Relaxed point defects in Cu2CdSnS4 (I-4)

Each is one defect in a periodic cell, named by the atoms that it adds and removes. Nearby atoms may have rearranged, and its site needn't be the most stable one. Unless it was free, the lattice is the bulk crystal's, which may come from another functional.

Cu in place of one S atom (Cd6Cu13S23Sn6, charge -1), loosely relaxed in r2SCAN:
48
Lattice="2.7583 -8.2749 -5.5703 2.7583 8.2749 -5.5703 8.2749 -2.7583 5.5703" pbc="T T T"
Cu 5.857 0.889 -9.194
Cu 5.633 -2.808 -8.28
Sn 8.075 0.094 -8.21
S 4.287 1.509 -7.082
S 4.132 -4.011 -7.033
S 7.029 -1.764 -6.797
Cu 2.811 -2.761 -5.633
Cd 11.052 -0.104 -5.567
Cu 2.857 2.779 -5.615
Cd 5.632 -0.113 -5.543
Cu 8.326 2.714 -5.545
Cu 8.258 -3.056 -5.389
Cd 4.593 -6.03 -5.294
S 6.83 -4.361 -4.182
S 4.05 4.076 -4.154
S 12.806 -3.911 -4.116
S 9.47 -1.52 -4.132
S 3.988 -1.443 -4.139
S 7.048 1.441 -4.111
Cu 8.125 5.519 -2.861
Cu 8.256 -5.534 -2.793
Sn 5.565 -2.811 -2.832
Sn 11.061 -2.756 -2.772
Cu 8.276 -0.016 -2.791
Cu 2.857 0.063 -2.787
Cu 2.7 -5.166 -2.679
Sn 5.478 2.709 -2.682
S 9.714 -4.302 -1.458
S 1.398 -1.196 -1.462
S 9.782 1.21 -1.47
S 4.234 -4.256 -1.352
S 6.815 -1.208 -1.437
S 6.91 4.245 -1.389
S 6.956 -6.762 -1.331
S 4.051 1.322 -1.292
Cd 8.273 -2.739 -0.029
Cu 5.466 0.067 -0.004
Cd 8.463 2.808 -0.002
Cd 2.824 -2.671 0.087
S 6.807 1.408 1.337
S 9.802 -6.808 1.353
S 6.722 -4.147 1.416
S 9.867 -1.324 1.358
S 4.239 -1.19 1.486
Sn 8.299 -5.457 2.741
Sn 8.306 0.054 2.699
S 6.874 -1.506 3.939
Cu 8.287 -2.633 5.283

Cu in place of one S atom (Cd6Cu13S23Sn6, charge -3), loosely relaxed in r2SCAN:
48
Lattice="2.7583 -8.2749 -5.5703 2.7583 8.2749 -5.5703 8.2749 -2.7583 5.5703" pbc="T T T"
S 5.033 -0.925 -9.935
Cu 5.821 -2.572 -8.531
Cu 5.393 2.751 -7.964
S 4.264 -3.774 -7.3
S 3.966 1.375 -6.961
S 7.041 -1.487 -6.926
Cu 2.951 -2.868 -5.61
Cd 5.5 -0.028 -5.573
Cd 5.202 -5.424 -5.489
Cu 8.29 2.649 -5.486
Cu 8.282 -2.694 -5.372
Cd 11.182 0.004 -5.385
S 2.626 -5.057 -4.59
Cu 3.368 -7.155 -4.28
S 4.055 4.049 -4.205
S 6.974 -4.14 -4.065
S 4.007 -1.496 -4.109
S 9.48 -1.302 -4.01
S 6.993 1.382 -4.031
Sn 5.307 -8.014 -2.86
Sn 10.885 -3.182 -2.855
Cu 2.793 0.085 -2.822
Cu 8.02 5.571 -2.818
Sn 5.503 -2.774 -2.665
Sn 5.513 2.8 -2.698
Cu 8.297 -5.545 -2.639
Cu 8.269 0.059 -2.604
S 1.371 -1.426 -1.826
S 6.869 -6.849 -1.324
S 4.17 -4.308 -1.271
S 6.794 -1.194 -1.308
S 4.05 1.33 -1.343
S 9.668 1.341 -1.301
S 6.801 4.357 -1.291
S 9.473 -4.508 -0.944
Cd 2.671 -2.595 -0.019
Cu 11.021 0.002 -0.049
Cu 5.46 0.156 0.074
Cd 8.633 3.152 0.085
Cd 8.119 -2.784 0.219
S 6.792 1.579 1.327
S 9.785 -1.264 1.41
S 4.168 -1.187 1.425
S 6.538 -4.192 1.565
Sn 8.268 -5.888 2.36
Sn 8.277 0.19 2.668
S 6.816 -1.393 3.848
Cu 8.119 -2.924 4.724

Cu in place of one Sn atom (Cd6Cu13S24Sn5, charge -3), relaxed in r2SCAN:
48
Lattice="2.7583 -8.2749 -5.5703 2.7583 8.2749 -5.5703 8.2749 -2.7583 5.5703" pbc="T T T"
Cu 5.569 -2.815 -8.407
Sn 8.264 -0.027 -8.365
Cu 5.512 2.742 -8.351
S 4.122 -3.969 -6.965
S 6.896 -1.513 -6.995
S 4.082 1.533 -6.974
Cd 5.645 -5.609 -5.686
Cu 2.767 -2.762 -5.551
Cu 8.269 -2.785 -5.636
Cd 11.011 -0.036 -5.578
Cu 2.766 8.25 -5.581
Cd 5.615 0.116 -5.456
Cu 8.232 2.724 -5.511
Cu 2.789 2.793 -5.503
Cd 5.432 5.419 -5.451
S 3.996 -6.933 -4.17
S 7.047 -4.079 -4.16
S 12.565 -4.133 -4.172
S 3.981 -1.406 -4.158
S 9.476 -1.45 -4.14
S 7.008 1.519 -4.053
S 4.035 3.997 -4.062
Cu 8.276 -5.527 -2.795
Sn 5.493 -2.767 -2.788
Sn 11.069 -2.761 -2.815
Cu 8.241 0.052 -2.848
Cu 5.527 2.771 -2.788
Cu 8.194 5.462 -2.753
Cu 2.825 0.058 -2.709
Sn 11 2.749 -2.74
S 9.694 -9.833 -1.451
S 4.306 1.271 -1.52
S 6.748 4.254 -1.503
S 6.843 -6.741 -1.434
S 4.174 -4.306 -1.408
S 9.716 -4.302 -1.439
S 1.38 -1.238 -1.441
S 6.863 -1.24 -1.441
S 9.683 1.185 -1.404
Cu 5.492 0.026 -0.059
Cd 8.167 2.828 -0.129
Cd 8.282 -2.76 -0.002
S 9.785 -6.855 1.426
S 6.742 -4.187 1.413
S 4.299 -1.325 1.407
S 9.816 -1.35 1.432
S 6.746 1.311 1.404
Sn 8.3 0.019 2.793

Cu in place of one Sn atom (Cd6Cu13S24Sn5, charge -2, atomic moments summing to 0.9 μB), relaxed in r2SCAN:
48
Lattice="2.7583 -8.2749 -5.5703 2.7583 8.2749 -5.5703 8.2749 -2.7583 5.5703" pbc="T T T"
Cu 5.569 -2.826 -8.41
Sn 8.264 -0.022 -8.364
Cu 5.515 2.745 -8.355
S 4.115 -3.981 -6.971
S 6.905 -1.523 -6.988
S 4.084 1.526 -6.988
Cd 5.624 -5.607 -5.658
Cu 2.772 -2.76 -5.553
Cu 8.281 -2.787 -5.636
Cd 11.022 -0.027 -5.586
Cu 2.764 8.247 -5.583
Cd 5.599 0.107 -5.466
Cu 8.232 2.727 -5.535
Cu 2.79 2.792 -5.525
Cd 5.446 5.419 -5.466
S 3.989 -6.943 -4.165
S 7.046 -4.079 -4.156
S 12.575 -4.132 -4.159
S 3.98 -1.406 -4.155
S 9.473 -1.439 -4.147
S 6.998 1.552 -4.067
S 4.04 3.968 -4.069
Cu 8.228 0.061 -2.853
Cu 8.274 -5.524 -2.793
Sn 5.498 -2.758 -2.796
Sn 11.058 -2.765 -2.804
Cu 5.524 2.769 -2.767
Sn 11.016 2.755 -2.756
Cu 8.21 5.451 -2.755
Cu 2.822 0.057 -2.711
S 4.284 1.274 -1.502
S 6.768 4.245 -1.493
S 9.7 -9.83 -1.45
S 6.84 -6.74 -1.432
S 4.181 -4.297 -1.424
S 9.713 -4.303 -1.436
S 1.375 -1.246 -1.433
S 6.847 -1.223 -1.439
S 9.689 1.193 -1.417
Cd 8.185 2.818 -0.098
Cd 8.277 -2.754 -0.008
Cu 5.482 0.034 -0.041
S 9.791 -6.852 1.423
S 6.748 -4.191 1.413
S 4.29 -1.332 1.42
S 9.81 -1.347 1.429
S 6.748 1.313 1.416
Sn 8.296 0.011 2.79

Cd in place of one S atom (Cd7Cu12S23Sn6, charge +2), relaxed in r2SCAN:
48
Lattice="2.7583 -8.2749 -5.5703 2.7583 8.2749 -5.5703 8.2749 -2.7583 5.5703" pbc="T T T"
Cu 5.602 -2.775 -8.314
Cu 5.238 3.138 -8.046
S 4.077 -3.945 -6.998
S 7.039 -1.592 -6.966
S 4.157 1.499 -6.98
Cd 5.671 -5.361 -5.729
Cu 2.772 -2.715 -5.574
Cd 5.602 -0.073 -5.555
Cu 8.317 2.701 -5.575
Cu 2.805 2.771 -5.582
Cu 8.302 -2.867 -5.507
Cd 10.963 -0.005 -5.549
Cd 5.532 5.543 -5.498
Cd 3.432 -6.868 -4.215
S 7.089 1.413 -4.153
S 7.041 -4.118 -4.075
S 12.651 -4.075 -4.107
S 9.484 -1.46 -4.134
S 3.982 -1.416 -4.148
S 4.007 4.065 -4.133
Sn 5.515 -8.257 -2.8
Cu 8.322 -5.549 -2.76
Sn 11.021 -2.753 -2.77
Sn 5.501 -2.727 -2.765
Cu 2.779 0.03 -2.804
Cu 8.277 -0.01 -2.784
Sn 5.557 2.73 -2.796
Cu 8.276 5.495 -2.798
S 9.676 -9.727 -1.473
S 1.367 -1.237 -1.469
S 6.878 -6.742 -1.441
S 4.215 -4.286 -1.367
S 9.717 -4.297 -1.427
S 6.848 -1.202 -1.421
S 4.202 1.195 -1.417
S 9.735 1.184 -1.449
S 6.879 4.273 -1.418
Cu 10.668 5.199 -0.361
Cd 8.284 -2.743 -0.025
Cu 5.531 0.001 0.028
Cd 8.331 2.737 -0.019
S 9.815 -6.831 1.371
S 6.731 -4.168 1.399
S 4.347 -1.317 1.45
S 9.849 -1.331 1.386
S 6.77 1.354 1.408
Sn 8.333 0.029 2.713
Sn 8.242 -5.51 2.757

Cd in place of one S atom (Cd7Cu12S23Sn6, charge -2), relaxed in r2SCAN:
48
Lattice="2.7583 -8.2749 -5.5703 2.7583 8.2749 -5.5703 8.2749 -2.7583 5.5703" pbc="T T T"
S 5.17 -1.278 -10.007
Cu 5.781 -2.774 -8.358
Sn 8.083 0.049 -8.234
Cu 5.211 3.025 -7.95
S 4.099 -3.749 -7.151
S 4.058 1.332 -7.082
S 7.042 -1.732 -6.794
Cu 2.87 2.716 -5.687
Cd 5.584 -0.04 -5.644
Cu 8.315 2.682 -5.575
Cd 5.167 -5.5 -5.531
Cu 2.766 -2.752 -5.535
Cd 10.948 -0.17 -5.462
Cu 8.332 -2.927 -5.352
Cd 3.33 -7.006 -4.243
S 4.058 -1.451 -4.173
S 4.099 3.994 -4.181
S 6.974 -4.253 -4.073
S 7.063 1.401 -4.125
S 9.399 -1.43 -3.993
Sn 10.898 -3.216 -2.949
Cu 2.945 0.153 -2.928
Sn 5.546 -2.779 -2.762
Cu 8.11 5.519 -2.85
Cu 8.311 -5.553 -2.683
Cu 8.252 0.038 -2.698
Sn 5.603 2.755 -2.726
S 1.539 -1.271 -1.79
S 9.598 -9.704 -1.639
S 6.767 -1.151 -1.377
S 9.743 1.249 -1.405
S 4.131 1.353 -1.382
S 6.929 -6.839 -1.338
S 4.193 -4.28 -1.342
S 6.927 4.276 -1.319
S 9.476 -4.331 -1.13
Cd 2.709 -2.625 0.046
Cd 8.182 -2.637 0.102
Cu 5.468 0.141 0.052
Cd 8.646 3.017 0.159
S 6.825 1.511 1.326
S 9.821 -6.936 1.41
S 6.648 -4.179 1.449
S 4.24 -1.225 1.445
S 9.835 -1.222 1.393
Sn 8.25 -5.545 2.68
Sn 8.293 0.162 2.724
Cu 8.161 -2.932 4.789

Cd in place of one S atom (Cd7Cu12S23Sn6, charge -4), loosely relaxed in r2SCAN:
48
Lattice="2.7583 -8.2749 -5.5703 2.7583 8.2749 -5.5703 8.2749 -2.7583 5.5703" pbc="T T T"
S 5.213 -1.434 -9.952
Cu 5.712 -2.866 -8.205
Sn 8.077 0.018 -8.19
Cu 5.216 3.13 -7.946
S 4.134 1.304 -7.221
S 4.029 -3.875 -7.082
S 7.05 -1.761 -6.739
Cu 2.933 2.674 -5.782
Cd 5.534 -0.068 -5.638
Cd 5.143 -5.552 -5.482
Cu 2.758 -2.75 -5.535
Cu 8.243 2.703 -5.504
Cd 5.434 5.643 -5.481
Cu 8.362 -3.017 -5.374
Cd 10.936 -0.193 -5.392
S 9.396 -6.606 -4.233
S 7.131 -4.499 -4.162
S 3.95 -1.357 -4.209
Cd 3.259 -7.019 -4.135
S 7.036 1.355 -4.09
S 4.078 3.975 -4.137
S 9.328 -1.446 -3.956
Sn 10.872 -3.223 -3.024
Sn 5.606 -2.818 -2.916
Cu 2.928 0.109 -2.865
Cu 8.166 5.535 -2.833
Sn 5.558 2.7 -2.705
Cu 8.211 0.024 -2.594
Cu 8.239 -5.608 -2.503
S 1.488 -1.215 -1.71
S 9.544 -9.699 -1.55
S 4.097 1.292 -1.358
S 9.744 1.253 -1.378
S 6.951 4.23 -1.389
S 4.158 -4.238 -1.283
S 6.746 -1.135 -1.281
S 6.86 -6.864 -1.22
S 9.506 -4.306 -1.185
Cd 8.242 -2.594 0.087
Cu 5.46 0.132 0.112
Cd 8.589 2.984 0.231
S 10.052 -1.359 1.284
S 9.749 -6.866 1.436
S 6.66 -4.143 1.422
S 4.227 -1.224 1.491
Sn 8.26 0.103 2.497
Sn 8.216 -5.477 2.738
Cu 8.059 -2.929 4.923

Cd in place of one S atom (Cd7Cu12S23Sn6, charge +1, atomic moments summing to 0.7 μB), relaxed in r2SCAN:
48
Lattice="2.7583 -8.2749 -5.5703 2.7583 8.2749 -5.5703 8.2749 -2.7583 5.5703" pbc="T T T"
Sn 8.203 0.031 -8.353
Cu 5.619 -2.744 -8.336
Cu 5.252 3.128 -8.027
S 4.076 -3.896 -7.068
S 4.161 1.496 -6.964
S 7.03 -1.64 -6.916
Cd 5.555 -5.395 -5.692
Cu 2.784 -2.741 -5.563
Cd 5.606 -0.091 -5.553
Cu 8.328 2.692 -5.574
Cu 2.806 2.769 -5.573
Cu 8.315 -2.884 -5.494
Cd 10.988 -0.018 -5.548
Cd 3.494 -6.767 -4.324
S 7.085 1.413 -4.151
S 7.044 -4.151 -4.086
S 12.659 -4.054 -4.129
S 9.495 -1.472 -4.127
S 3.986 -1.429 -4.134
S 4.016 4.075 -4.14
Sn 11.043 -2.757 -2.767
Sn 5.524 -2.749 -2.776
Cu 2.791 0.036 -2.801
Cu 8.275 -0.018 -2.784
Sn 5.551 2.73 -2.785
Cu 8.239 5.489 -2.832
Cu 8.329 -5.551 -2.748
S 9.638 -9.75 -1.515
S 1.371 -1.234 -1.471
S 6.903 -6.761 -1.42
S 4.231 -4.288 -1.362
S 9.729 -4.294 -1.419
S 6.841 -1.205 -1.42
S 4.191 1.222 -1.409
S 9.739 1.184 -1.449
S 6.891 4.263 -1.416
Cu 10.682 5.221 -0.373
Cd 8.285 -2.741 -0.022
Cu 5.517 0.005 0.025
Cd 8.342 2.734 -0.006
Cd 2.793 -2.715 0.072
S 9.808 -6.825 1.4
S 6.731 -4.171 1.396
S 9.842 -1.325 1.395
S 6.768 1.351 1.401
S 4.317 -1.298 1.455
Sn 8.313 0.026 2.729
Sn 8.241 -5.501 2.761

Cd in place of one S atom (Cd7Cu12S23Sn6, charge -3, atomic moments summing to 0.7 μB), loosely relaxed in r2SCAN:
48
Lattice="2.7583 -8.2749 -5.5703 2.7583 8.2749 -5.5703 8.2749 -2.7583 5.5703" pbc="T T T"
S 5.248 -1.35 -9.952
Cu 5.913 -2.778 -8.295
Sn 8.092 0.092 -8.231
Cu 5.203 3.027 -7.975
S 4.204 -3.608 -7.09
S 4.105 1.283 -7.144
S 7.155 -1.7 -6.751
Cu 2.911 2.692 -5.793
Cd 5.562 -0.108 -5.638
Cu 8.255 2.675 -5.593
Cd 5.091 -5.468 -5.55
Cu 2.772 -2.751 -5.525
Cd 5.372 5.689 -5.521
Cd 10.872 -0.219 -5.398
Cu 8.343 -2.989 -5.299
Cd 3.286 -7.027 -4.259
S 4.103 3.944 -4.182
S 4.032 -1.447 -4.11
S 7.033 1.374 -4.121
S 6.95 -4.296 -4.037
S 9.339 -1.456 -3.889
Sn 10.879 -3.255 -2.979
Cu 2.906 0.188 -2.914
Cu 7.996 5.443 -2.857
Cu 8.35 -5.611 -2.686
Sn 5.538 -2.792 -2.739
Sn 5.552 2.684 -2.696
Cu 8.192 0.055 -2.631
S 1.459 -1.23 -1.801
S 9.344 -9.872 -1.514
S 9.74 1.263 -1.414
S 6.932 -6.831 -1.302
S 4.139 -4.256 -1.323
S 6.721 -1.16 -1.324
S 4.091 1.317 -1.313
S 6.887 4.174 -1.302
S 9.486 -4.334 -1.15
Cd 8.214 -2.621 0.114
Cu 5.48 0.155 0.151
Cd 8.655 2.981 0.237
S 9.917 -1.239 1.29
S 9.78 -6.925 1.402
S 6.602 -4.164 1.408
S 6.889 1.456 1.389
S 4.196 -1.245 1.451
Sn 8.203 -5.519 2.649
Sn 8.354 0.052 2.92
Cu 8.037 -2.994 4.841

Cd in place of one Sn atom (Cd7Cu12S24Sn5, charge -2), loosely relaxed in r2SCAN:
48
Lattice="2.7583 -8.2749 -5.5703 2.7583 8.2749 -5.5703 8.2749 -2.7583 5.5703" pbc="T T T"
Cu 5.524 -0.003 -11.129
Cu 5.52 -2.778 -8.353
Sn 8.279 -0.033 -8.353
Cu 5.513 2.749 -8.347
S 4.103 -3.971 -6.962
S 6.932 -1.552 -6.994
S 4.079 1.537 -6.984
Cd 5.575 -5.578 -5.616
Cu 8.278 -2.748 -5.559
Cd 11.023 -0.023 -5.582
Cd 5.572 0.046 -5.538
Cd 5.462 5.48 -5.522
S 7.042 -4.073 -4.153
S 3.981 -1.426 -4.173
S 7.124 1.381 -4.197
S 3.902 4.127 -4.194
S 3.991 -6.947 -4.134
S 12.579 -4.092 -4.136
S 9.508 -1.427 -4.122
Cu 8.289 -5.512 -2.812
Sn 5.498 -2.756 -2.789
Sn 11.056 -2.754 -2.798
Cu 2.754 -0.014 -2.784
Cu 8.254 -0.011 -2.8
Sn 10.991 2.745 -2.766
Cd 5.526 2.767 -2.783
Cu 8.284 5.498 -2.774
S 6.878 -6.744 -1.462
S 9.728 -9.805 -1.438
S 4.182 -4.297 -1.423
S 9.71 -4.296 -1.442
S 1.318 -1.235 -1.447
S 6.845 -1.236 -1.424
S 4.14 1.137 -1.399
S 9.663 1.198 -1.434
S 6.903 4.37 -1.367
Cu 5.526 -5.536 -0.014
Cu 11.019 -5.52 0.013
Cd 8.279 -2.763 -0.008
Cu 5.502 -0.01 0
Cu 11.008 0.006 0.002
Cd 8.249 2.805 -0.045
S 9.787 -6.851 1.43
S 6.742 -4.192 1.398
S 4.301 -1.355 1.431
S 9.806 -1.341 1.416
S 6.754 1.314 1.406
Sn 8.305 0.02 2.788

Cd in place of one Sn atom (Cd7Cu12S24Sn5, charge -1, atomic moments summing to 0.9 μB), loosely relaxed in r2SCAN:
48
Lattice="2.7583 -8.2749 -5.5703 2.7583 8.2749 -5.5703 8.2749 -2.7583 5.5703" pbc="T T T"
Cu 5.514 -2.769 -8.362
Sn 8.277 -0.024 -8.358
Cu 5.515 2.753 -8.347
S 4.108 -3.976 -6.961
S 6.934 -1.562 -6.994
S 4.082 1.539 -6.984
Cd 5.569 -5.589 -5.602
Cu 2.752 -2.761 -5.558
Cu 8.284 -2.744 -5.564
Cu 8.28 2.722 -5.599
Cu 2.763 8.269 -5.565
Cd 5.57 0.043 -5.531
Cd 5.459 5.482 -5.531
S 7.04 -4.075 -4.151
S 3.98 -1.425 -4.171
S 7.132 1.385 -4.192
S 3.894 4.124 -4.187
S 3.979 -6.954 -4.131
S 12.577 -4.09 -4.137
S 9.512 -1.426 -4.13
Cu 8.293 -5.508 -2.812
Sn 5.495 -2.754 -2.789
Sn 11.054 -2.761 -2.782
Cu 2.757 -0.005 -2.783
Cu 8.265 -0.012 -2.805
Sn 11.004 2.748 -2.776
Cd 5.522 2.761 -2.764
Cu 8.285 5.501 -2.784
S 6.878 -6.745 -1.467
S 9.731 -9.804 -1.442
S 4.184 -4.298 -1.422
S 9.707 -4.302 -1.437
S 1.315 -1.236 -1.448
S 6.844 -1.228 -1.427
S 4.138 1.128 -1.395
S 9.661 1.203 -1.432
S 6.904 4.383 -1.37
Cd 8.278 -8.289 -0.024
Cd 8.272 -2.768 0
Cu 5.508 -0.007 0.005
Cu 11.015 0.022 -0.008
Cd 8.24 2.807 -0.035
S 9.794 -6.854 1.429
S 6.73 -4.203 1.403
S 4.288 -1.354 1.432
S 9.804 -1.34 1.411
S 6.759 1.315 1.413
Sn 8.308 0.019 2.789

Sn in place of one S atom (Cd6Cu12S23Sn7, charge -2), loosely relaxed in r2SCAN:
48
Lattice="2.7583 -8.2749 -5.5703 2.7583 8.2749 -5.5703 8.2749 -2.7583 5.5703" pbc="T T T"
Cu 5.659 -2.738 -8.406
Cu 5.171 2.973 -8.165
S 4.18 -3.851 -7.075
S 7.042 -1.581 -7.005
S 4.045 1.47 -6.917
Cd 5.619 -5.449 -5.565
Cu 8.349 -2.79 -5.608
Cu 2.818 -2.731 -5.583
Cd 5.547 -0.125 -5.609
Cu 8.239 2.709 -5.643
Sn 3.656 -6.842 -4.405
S 9.523 -1.449 -4.172
S 7.07 1.367 -4.213
S 4.038 4.067 -4.222
S 12.439 -4.247 -4.14
S 7.146 -4.025 -4.099
S 3.94 -1.398 -4.063
Sn 5.535 -8.232 -2.943
Sn 5.602 2.766 -2.858
Cu 8.315 5.329 -2.872
Cu 8.304 -5.522 -2.76
Sn 5.504 -2.792 -2.78
Sn 11.006 -2.786 -2.79
Cu 8.272 -0.054 -2.821
Cu 2.785 0.069 -2.649
S 9.552 -9.799 -1.578
S 6.856 -6.744 -1.46
S 9.7 1.131 -1.508
S 4.097 -4.312 -1.434
S 9.698 -4.276 -1.39
S 6.85 -1.254 -1.439
S 4.352 1.308 -1.431
S 6.912 4.248 -1.425
S 1.571 -0.501 -0.761
Cu 10.46 5.308 -0.175
Cd 8.25 2.54 -0.088
Cd 8.233 -8.257 -0.037
Cd 2.732 -2.604 -0.026
Cu 5.543 -0.03 0.026
Cu 10.973 0.003 0.008
Cd 8.219 -2.78 0.078
S 9.8 -6.884 1.262
S 6.747 -4.322 1.362
S 4.399 -1.411 1.449
S 9.819 -1.347 1.469
S 6.753 1.28 1.484
Sn 8.521 -5.368 2.935
Sn 8.345 0.022 2.864

Sn in place of one S atom (Cd6Cu12S23Sn7, charge -1, atomic moments summing to 0.7 μB), relaxed in r2SCAN:
48
Lattice="2.7583 -8.2749 -5.5703 2.7583 8.2749 -5.5703 8.2749 -2.7583 5.5703" pbc="T T T"
Cu 5.642 -2.779 -8.403
Cu 5.215 2.962 -8.189
S 4.103 -3.853 -7.082
S 7.004 -1.626 -6.964
S 4.085 1.45 -6.973
Cd 5.667 -5.348 -5.733
Cu 8.321 -2.846 -5.564
Cd 5.536 -0.116 -5.579
Cu 8.244 2.715 -5.64
Cu 2.777 -2.749 -5.544
Cd 10.966 0.049 -5.546
Sn 3.748 -6.86 -4.463
S 12.502 -4.205 -4.151
S 9.5 -1.48 -4.173
S 7.076 1.369 -4.214
S 4.034 4.059 -4.238
S 7.087 -4.077 -4.076
S 3.922 -1.401 -4.069
Sn 5.518 -8.309 -2.851
Sn 5.638 2.798 -2.874
Sn 5.473 -2.783 -2.765
Sn 10.997 -2.806 -2.798
Cu 8.253 -0.072 -2.832
Cu 8.342 5.368 -2.843
Cu 8.3 -5.545 -2.743
Cu 2.809 0.106 -2.697
S 9.557 -9.756 -1.529
S 6.838 -6.763 -1.455
S 9.687 1.1 -1.513
S 4.376 1.321 -1.452
S 4.096 -4.301 -1.412
S 9.69 -4.294 -1.393
S 6.835 -1.256 -1.439
S 6.929 4.259 -1.409
S 1.676 -0.416 -0.747
Cu 10.522 5.261 -0.266
Cd 8.288 2.557 -0.084
Cd 2.741 -2.591 -0.002
Cu 5.541 -0.032 0.029
Cu 11.005 -0.023 -0.032
Cd 8.208 -2.792 0.068
S 9.756 -6.838 1.343
S 6.737 -4.309 1.376
S 9.815 -1.346 1.442
S 4.406 -1.395 1.481
S 6.746 1.305 1.455
Sn 8.306 0.012 2.805
Sn 8.43 -5.355 2.989

Sn in place of one Cu atom (Cd6Cu11S24Sn7, charge +3), relaxed in r2SCAN:
48
Lattice="2.7583 -8.2749 -5.5703 2.7583 8.2749 -5.5703 8.2749 -2.7583 5.5703" pbc="T T T"
Cu 5.551 -2.805 -8.324
Cu 5.484 2.813 -8.318
Sn 8.35 -0.091 -8.25
S 4.076 -3.93 -6.977
S 6.905 -1.554 -6.973
S 4.116 1.549 -6.991
Cd 5.633 -5.409 -5.662
Cu 8.222 -2.766 -5.557
Cu 2.782 2.734 -5.559
Cu 8.254 2.758 -5.571
Cd 5.505 0.006 -5.529
Cd 10.953 0.076 -5.505
Cd 5.62 5.405 -5.485
S 9.457 -1.434 -4.177
S 3.974 4.071 -4.15
S 4.062 -6.836 -4.076
S 12.476 -4.197 -4.083
S 7.06 -4.08 -4.113
S 3.963 -1.442 -4.149
S 7.064 1.424 -4.146
Sn 10.915 2.674 -2.861
Cu 8.278 -5.509 -2.781
Sn 5.523 -2.731 -2.782
Cu 2.825 0.031 -2.813
Cu 8.262 -0.017 -2.792
Sn 5.526 2.744 -2.806
Cu 8.204 5.48 -2.829
Sn 10.931 -2.661 -2.697
S 9.613 -9.745 -1.533
S 4.204 -4.313 -1.454
S 1.448 -1.297 -1.513
S 6.842 -6.701 -1.437
S 9.693 -4.313 -1.43
S 6.851 -1.208 -1.421
S 4.21 1.22 -1.421
S 9.704 1.158 -1.416
S 6.806 4.312 -1.426
Cd 8.165 2.669 -0.125
Cu 11.006 -5.498 0.009
Cd 8.252 -2.762 -0.021
Sn 0.005 -0.007 -0.004
Cu 5.548 0.023 -0.007
S 9.811 -6.826 1.418
S 6.702 -4.177 1.399
S 9.836 -1.363 1.396
S 4.327 -1.302 1.404
S 6.719 1.329 1.441
Sn 8.391 0.09 2.675

Sn in place of one Cu atom (Cd6Cu11S24Sn7, charge +2, atomic moments summing to 0.8 μB), loosely relaxed in r2SCAN:
48
Lattice="2.7583 -8.2749 -5.5703 2.7583 8.2749 -5.5703 8.2749 -2.7583 5.5703" pbc="T T T"
Cu 5.507 -2.783 -8.359
Sn 5.506 2.74 -8.373
Sn 8.373 -0.099 -8.319
S 4.083 -3.968 -6.988
S 6.939 -1.572 -7.018
S 3.898 1.382 -6.823
Cd 5.621 -5.456 -5.675
Cu 8.265 -2.775 -5.584
Cu 2.794 -2.695 -5.606
Cd 10.952 -0.057 -5.641
Cd 5.584 -0.077 -5.516
Cu 8.306 2.73 -5.531
Cd 5.447 5.595 -5.49
S 4.159 -7.115 -4.326
S 12.58 -4.1 -4.151
S 9.468 -1.441 -4.157
S 7.064 1.425 -4.154
S 7.071 -4.094 -4.138
S 3.976 -1.437 -4.125
S 3.979 4.079 -4.141
Cu 8.265 -5.534 -2.787
Sn 10.937 -2.862 -2.844
Sn 5.614 -2.667 -2.815
Cu 2.777 0.023 -2.794
Cu 8.28 0.003 -2.796
Sn 5.535 2.755 -2.781
Cu 8.278 5.506 -2.772
Sn 10.923 2.845 -2.732
S 1.353 -1.211 -1.464
S 9.695 -9.824 -1.42
S 6.823 -6.722 -1.445
S 9.652 -4.323 -1.421
S 6.888 -1.174 -1.404
S 4.221 1.193 -1.443
S 9.691 1.207 -1.438
S 6.86 4.296 -1.424
S 4.317 -4.151 -1.288
Cu 11.004 5.46 -0.054
Cd 8.29 -2.735 0.01
Cu 5.54 0.013 0.012
Cd 8.253 2.736 0.005
Cu 10.954 0.052 0.071
S 9.647 -6.673 1.267
S 6.715 -4.146 1.408
S 4.357 -1.351 1.411
S 6.728 1.33 1.441
S 9.791 -1.326 1.46
Sn 8.259 0.008 2.799

Sn in place of one Cd atom (Cd5Cu12S24Sn7, charge +2), loosely relaxed in r2SCAN:
48
Lattice="2.7583 -8.2749 -5.5703 2.7583 8.2749 -5.5703 8.2749 -2.7583 5.5703" pbc="T T T"
Cu 5.521 -2.745 -8.333
Cu 5.513 2.731 -8.341
S 4.088 -3.977 -6.991
S 6.911 -1.506 -6.943
S 4.127 1.498 -6.942
Cd 5.486 -5.536 -5.578
Sn 5.517 -0.009 -5.559
Cu 8.255 2.744 -5.566
Cu 2.765 2.756 -5.563
Cu 8.278 -2.747 -5.547
S 7.058 -4.111 -4.165
S 12.585 -4.094 -4.155
S 4.008 -1.415 -4.204
S 7.012 1.406 -4.188
S 3.967 4.121 -4.151
S 3.959 -6.971 -4.144
S 9.517 -1.408 -4.146
Sn 5.569 -8.215 -2.815
Cu 8.27 -5.534 -2.784
Sn 5.575 -2.806 -2.755
Sn 10.991 -2.831 -2.822
Cu 2.766 -0.008 -2.808
Cu 8.264 -0.004 -2.794
Sn 5.445 2.806 -2.732
S 1.349 -1.215 -1.45
S 9.717 -9.829 -1.446
S 6.865 -6.73 -1.396
S 4.173 -4.299 -1.431
S 9.67 -4.311 -1.414
S 6.836 -1.206 -1.426
S 4.176 1.196 -1.429
S 9.715 1.191 -1.449
S 6.845 4.316 -1.426
Cd 8.335 -8.28 -0.014
Cu 11.02 -5.513 0.003
Cd 8.248 -2.757 0.024
Cd 2.764 -2.73 -0.006
Cu 5.508 0.002 0.017
Cd 8.284 2.735 -0.013
S 9.845 -6.849 1.446
S 6.71 -4.219 1.427
S 4.301 -1.332 1.436
S 9.81 -1.333 1.418
S 6.738 1.334 1.418
Sn 8.283 -5.515 2.78
Cu 5.526 -2.76 2.784
Sn 8.272 0.006 2.779
Cu 8.276 -2.771 5.55
